Relaxed structures: Im-3m Na(110) on C2/m Al2O3(100)

8 cells of Na(110) on 6 of Al2O3(100), with [1-10] along [010]; the film is strained by +0.6% and −1.9% in the plane and +0.5% along its normal. The learned potential PET-MAD placed the film on the substrate, for up to three pairs of terminations. DFT then relaxed up to 6 Å on each side of the interface, with the rest of the substrate held and the rest of the film rigid, and the same atoms of each slab alone.

The interface (Al96Na32O144), relaxed in r2SCAN+rVV10:
272
Lattice="5.8057 0 0 0 16.8291 0 0 0 46.08" pbc="T T F"
O 1.452 1.139 6.816
O 4.355 1.139 6.816
O 1.451 4.311 6.841
O 4.354 4.311 6.841
O 1.452 6.749 6.816
O 4.355 6.749 6.816
O 1.451 9.92 6.841
O 4.354 9.92 6.841
O 1.452 12.358 6.816
O 4.355 12.358 6.816
O 1.451 15.53 6.841
O 4.354 15.53 6.841
Al 0 5.534 7.074
Al 2.903 5.534 7.074
Al 0 11.144 7.074
Al 2.903 11.144 7.074
Al 0 16.753 7.074
Al 2.903 16.753 7.074
Al 1.452 2.719 7.654
Al 4.355 2.719 7.654
Al 1.452 8.329 7.654
Al 4.355 8.329 7.654
Al 1.452 13.938 7.654
Al 4.355 13.938 7.654
O 0.001 2.703 8.669
O 2.903 2.703 8.669
O 0.001 8.312 8.669
O 2.903 8.312 8.669
O 0.001 13.922 8.669
O 2.903 13.922 8.669
O 0.001 5.559 8.893
O 2.904 5.559 8.893
O 0.001 11.168 8.893
O 2.904 11.168 8.893
O 0.001 16.778 8.893
O 2.904 16.778 8.893
Al 1.452 5.522 9.86
Al 4.355 5.522 9.86
Al 1.452 11.132 9.86
Al 4.355 11.132 9.86
Al 1.452 16.742 9.86
Al 4.355 16.742 9.86
Al 0.001 2.798 10.551
Al 2.904 2.798 10.551
O 1.452 3.965 10.643
O 4.355 3.965 10.643
Al 0.001 8.408 10.551
Al 2.904 8.408 10.551
O 1.452 9.575 10.643
O 4.355 9.575 10.643
Al 0.001 14.018 10.551
Al 2.904 14.018 10.551
O 1.452 15.184 10.643
O 4.355 15.184 10.643
O 1.452 1.454 10.749
O 4.355 1.454 10.749
O 1.452 7.064 10.749
O 4.355 7.064 10.749
O 1.452 12.674 10.749
O 4.355 12.674 10.749
O 0 2.636 12.497
O 2.903 2.636 12.497
O 0 8.245 12.497
O 2.903 8.245 12.497
O 0 13.855 12.497
O 2.903 13.855 12.497
O 0 0.106 12.625
O 2.903 0.106 12.625
O 0 5.715 12.625
O 2.903 5.715 12.625
O 0 11.325 12.625
O 2.903 11.325 12.625
Al 1.451 1.284 12.667
Al 4.354 1.284 12.667
Al 1.451 6.894 12.667
Al 4.354 6.894 12.667
Al 1.451 12.503 12.667
Al 4.354 12.503 12.667
Al 0 4.162 13.435
Al 2.903 4.162 13.435
Al 0 9.772 13.435
Al 2.903 9.772 13.435
Al 0 15.382 13.435
Al 2.903 15.382 13.435
O 1.451 4.113 14.417
O 4.354 4.113 14.417
O 1.451 9.723 14.417
O 4.354 9.723 14.417
O 1.451 15.332 14.417
O 4.354 15.332 14.417
O 1.451 1.406 14.526
O 4.354 1.406 14.526
O 1.451 7.016 14.526
O 4.354 7.016 14.526
O 1.451 12.625 14.526
O 4.354 12.625 14.526
Al 0 1.357 15.507
Al 2.903 1.357 15.507
Al 0 6.966 15.507
Al 2.903 6.966 15.507
Al 0 12.576 15.507
Al 2.903 12.576 15.507
Al 1.451 4.235 16.275
Al 4.354 4.235 16.275
O 0 5.413 16.317
O 2.903 5.413 16.317
Al 1.451 9.845 16.275
Al 4.354 9.845 16.275
O 0 11.023 16.317
O 2.903 11.023 16.317
Al 1.451 15.454 16.275
Al 4.354 15.454 16.275
O 0 16.632 16.317
O 2.903 16.632 16.317
O 0 2.883 16.445
O 2.903 2.883 16.445
O 0 8.493 16.445
O 2.903 8.493 16.445
O 0 14.102 16.445
O 2.903 14.102 16.445
O 1.451 4.061 18.199
O 4.354 4.061 18.199
O 1.451 9.671 18.199
O 4.354 9.671 18.199
O 1.451 15.28 18.199
O 4.354 15.28 18.199
O 1.451 1.531 18.327
O 4.354 1.531 18.327
O 1.451 7.141 18.327
O 4.354 7.141 18.327
O 1.451 12.75 18.327
O 4.354 12.75 18.327
Al 0 2.709 18.369
Al 2.903 2.709 18.369
Al 0 8.319 18.369
Al 2.903 8.319 18.369
Al 0 13.928 18.369
Al 2.903 13.928 18.369
Al 1.451 5.587 19.137
Al 4.354 5.587 19.137
Al 1.451 11.197 19.137
Al 4.354 11.197 19.137
Al 1.451 16.807 19.137
Al 4.354 16.807 19.137
O 0 5.538 20.119
O 2.903 5.538 20.119
O 0 11.148 20.119
O 2.903 11.148 20.119
O 0 16.757 20.119
O 2.903 16.757 20.119
O 0 2.831 20.227
O 2.903 2.831 20.227
O 0 8.441 20.227
O 2.903 8.441 20.227
O 0 14.051 20.227
O 2.903 14.051 20.227
Al 1.451 2.782 21.209
Al 4.354 2.782 21.209
Al 1.451 8.392 21.209
Al 4.354 8.392 21.209
Al 1.451 14.001 21.209
Al 4.354 14.001 21.209
Al 0 0.05 21.977
Al 2.903 0.05 21.977
O 1.451 1.228 22.019
O 4.354 1.228 22.019
Al 0 5.66 21.977
Al 2.903 5.66 21.977
O 1.451 6.838 22.019
O 4.354 6.838 22.019
Al 0 11.27 21.977
Al 2.903 11.27 21.977
O 1.451 12.448 22.019
O 4.354 12.448 22.019
O 1.451 4.308 22.147
O 4.354 4.308 22.147
O 1.451 9.918 22.147
O 4.354 9.918 22.147
O 1.451 15.528 22.147
O 4.354 15.528 22.147
O 0.001 5.487 23.906
O 2.904 5.484 23.906
O 0.001 11.093 23.905
O 2.904 11.096 23.908
O 0.001 16.702 23.905
O 2.904 16.704 23.902
O 0.001 2.964 24.012
O 2.904 2.969 24.022
O 0.001 8.574 24.026
O 2.904 8.576 24.019
O 0.001 14.188 24.023
O 2.904 14.181 24.019
Al 1.449 4.138 24.083
Al 4.358 4.138 24.083
Al 1.452 9.746 24.087
Al 4.355 9.746 24.087
Al 1.456 15.355 24.084
Al 4.352 15.355 24.084
Al 0.001 1.411 24.805
Al 2.904 1.412 24.807
Al 0.001 7.02 24.822
Al 2.904 7.021 24.809
Al 0.001 12.63 24.81
Al 2.904 12.63 24.822
O 1.452 1.377 25.782
O 4.356 1.377 25.782
O 1.459 6.984 25.792
O 4.349 6.984 25.792
O 1.447 12.598 25.792
O 4.361 12.598 25.792
O 1.441 4.233 25.96
O 4.367 4.233 25.96
O 1.454 9.846 25.964
O 4.355 9.846 25.964
O 1.463 15.459 25.96
O 4.345 15.459 25.96
Al 2.904 4.209 26.939
Al 0.002 15.442 26.941
Al 0.002 4.218 26.985
Al 0.002 9.824 26.966
Al 2.904 9.828 26.968
Al 2.904 15.434 26.983
Al 1.453 1.402 27.61
Al 4.356 1.402 27.61
Al 1.448 7.01 27.625
Al 4.362 7.01 27.625
Al 1.459 12.623 27.625
Al 4.35 12.624 27.625
O 0.002 0.168 27.815
O 0.002 2.642 27.846
O 2.905 2.64 27.785
O 0.002 5.782 27.842
O 0.002 8.249 27.794
O 2.905 8.256 27.84
O 2.905 11.39 27.825
O 0.002 13.882 27.825
O 2.905 13.857 27.81
O 2.905 0.166 27.873
O 2.905 5.755 27.85
O 0.002 11.383 27.864
Na 2.912 4.785 30.232
Na 0.009 14.85 30.235
Na 2.911 8.755 30.397
Na 0.008 10.88 30.383
Na 2.911 0.157 30.532
Na 0.009 2.638 30.552
Na 0.01 6.654 30.922
Na 2.913 12.963 30.936
Na 0.03 0.305 33.299
Na 2.933 2.493 33.286
Na 2.932 6.65 33.409
Na 0.029 12.977 33.408
Na 0.033 8.852 33.539
Na 0.032 4.5 33.638
Na 2.936 10.775 33.556
Na 2.935 15.132 33.633
Na 2.943 0.347 36.546
Na 0.04 2.451 36.546
Na 2.943 4.554 36.546
Na 0.04 6.658 36.546
Na 2.943 8.762 36.546
Na 0.04 10.865 36.546
Na 2.943 12.969 36.546
Na 0.04 15.073 36.546
Na 0.041 0.351 39.516
Na 2.943 2.455 39.516
Na 0.041 4.558 39.516
Na 2.943 6.662 39.516
Na 0.041 8.766 39.516
Na 2.943 10.869 39.516
Na 0.041 12.973 39.516
Na 2.943 15.077 39.516

The strained slab of Im-3m Na(110) alone (Na32), relaxed in r2SCAN+rVV10:
32
Lattice="5.8057 0 0 0 16.8291 0 0 0 22.4" pbc="T T F"
Na 2.963 0.345 6.795
Na 0.057 2.443 6.789
Na 2.961 4.54 6.784
Na 0.058 6.653 6.801
Na 2.963 8.75 6.795
Na 0.058 10.865 6.792
Na 2.962 12.963 6.811
Na 0.058 15.075 6.777
Na 0.055 0.342 9.713
Na 2.956 2.448 9.719
Na 0.054 4.55 9.705
Na 2.957 6.651 9.697
Na 0.056 8.757 9.698
Na 2.957 10.853 9.699
Na 0.055 12.966 9.693
Na 2.956 15.07 9.709
Na 2.961 0.344 12.654
Na 0.058 2.448 12.654
Na 2.961 4.551 12.654
Na 0.058 6.655 12.654
Na 2.961 8.759 12.654
Na 0.058 10.862 12.654
Na 2.961 12.966 12.654
Na 0.058 15.07 12.654
Na 0.059 0.348 15.623
Na 2.961 2.452 15.623
Na 0.059 4.555 15.623
Na 2.961 6.659 15.623
Na 0.059 8.763 15.623
Na 2.961 10.866 15.623
Na 0.059 12.97 15.623
Na 2.961 15.074 15.623
